Relaxed structures from a DFT study of these cases:
- solid Ga(C7H9N)Cl2H (C7H9N has SMILES Cc1cncc(C)c1); molecular crystal, 4 formula units per primitive cell
- gaseous Ga(C7H9N)Cl2H (C7H9N has SMILES Cc1cncc(C)c1); 4 formula units per primitive cell

They can include metastable forms, forms that only their symmetry keeps from distorting, and reference structures, such as a clean host or a free molecule. Many lattices were held, and may come from another functional.

The crystal (Ga(C7H9N)Cl2H), relaxed in rev-vdW-DF2 with the lattice free:
{"group": "P2_1/c", "cell": {"a": 7.992, "b": 8.844, "c": 14.688, "beta": 110.8}, "sites": [["C", "4e", 0.0311, 0.0085, 0.1643], ["C", "4e", 0.0332, 0.2234, 0.9704], ["C", "4e", 0.0698, 0.1364, 0.2357], ["C", "4e", 0.1404, 0.0127, 0.9055], ["C", "4e", 0.1644, 0.592, 0.6631], ["C", "4e", 0.1759, 0.1291, 0.9741], ["C", "4e", 0.3573, 0.1528, 0.0505], ["Cl", "4e", 0.2475, 0.5699, 0.9499], ["Cl", "4e", 0.3277, 0.0162, 0.7027], ["Ga", "4e", 0.3387, 0.6624, 0.0994], ["H", "4e", 0.0028, 0.6191, 0.2138], ["H", "4e", 0.0237, 0.2444, 0.1976], ["H", "4e", 0.0496, 0.1847, 0.5226], ["H", "4e", 0.2134, 0.1455, 0.2788], ["H", "4e", 0.2473, 0.5657, 0.4067], ["H", "4e", 0.3019, 0.582, 0.7147], ["H", "4e", 0.3474, 0.1931, 0.1193], ["H", "4e", 0.4323, 0.2401, 0.0272], ["H", "4e", 0.4358, 0.0475, 0.065], ["H", "4e", 0.488, 0.2415, 0.8692], ["N", "4e", 0.1317, 0.7042, 0.5965]]}

A free molecule (7 C, 2 Cl, 1 Ga, 10 H and 1 N atoms), relaxed in rev-vdW-DF2:
21
pbc="F F F"
H 0.859 0.764 -2.328
H -1.619 1.373 1.149
H 0.894 -1.916 1.059
H -1.473 2.276 -2.28
H -0.22 3.238 -1.476
H -1.777 2.955 -0.663
H 2.374 -2.375 -0.792
H 2.931 -0.955 -1.711
H 1.637 -1.977 -2.362
H -1.676 0.377 3.658
Cl -2.681 -2.324 2.223
Cl 0.54 -1.979 3.811
C 0.505 0.464 -1.336
C -0.872 0.818 0.576
C 0.539 -1.034 0.52
C -0.454 1.246 -0.684
C 1.02 -0.694 -0.744
N -0.383 -0.291 1.155
C -1.014 2.495 -1.304
C 2.046 -1.547 -1.434
Ga -1.176 -0.915 2.961

A free molecule (7 C, 2 Cl, 1 Ga, 10 H and 1 N atoms), relaxed in rev-vdW-DF2:
21
pbc="F F F"
H 2.097 1.355 0.738
H -0.999 -1.552 1.51
H -0.893 0.299 -2.191
H 1.171 0.611 3.27
H 2.222 -0.685 2.673
H 0.586 -1.069 3.26
H 0.759 1.951 -2.781
H 2.358 1.674 -2.047
H 1.306 2.954 -1.416
H -1.999 -3.123 -1.619
Cl -3.657 -2.05 0.908
Cl -3.564 -0.421 -2.351
C 1.223 0.776 0.423
C -0.472 -0.842 0.868
C -0.412 0.2 -1.215
C 0.641 -0.13 1.316
C 0.704 0.959 -0.862
N -0.978 -0.677 -0.366
C 1.18 -0.333 2.703
C 1.31 1.934 -1.831
Ga -2.583 -1.832 -0.99
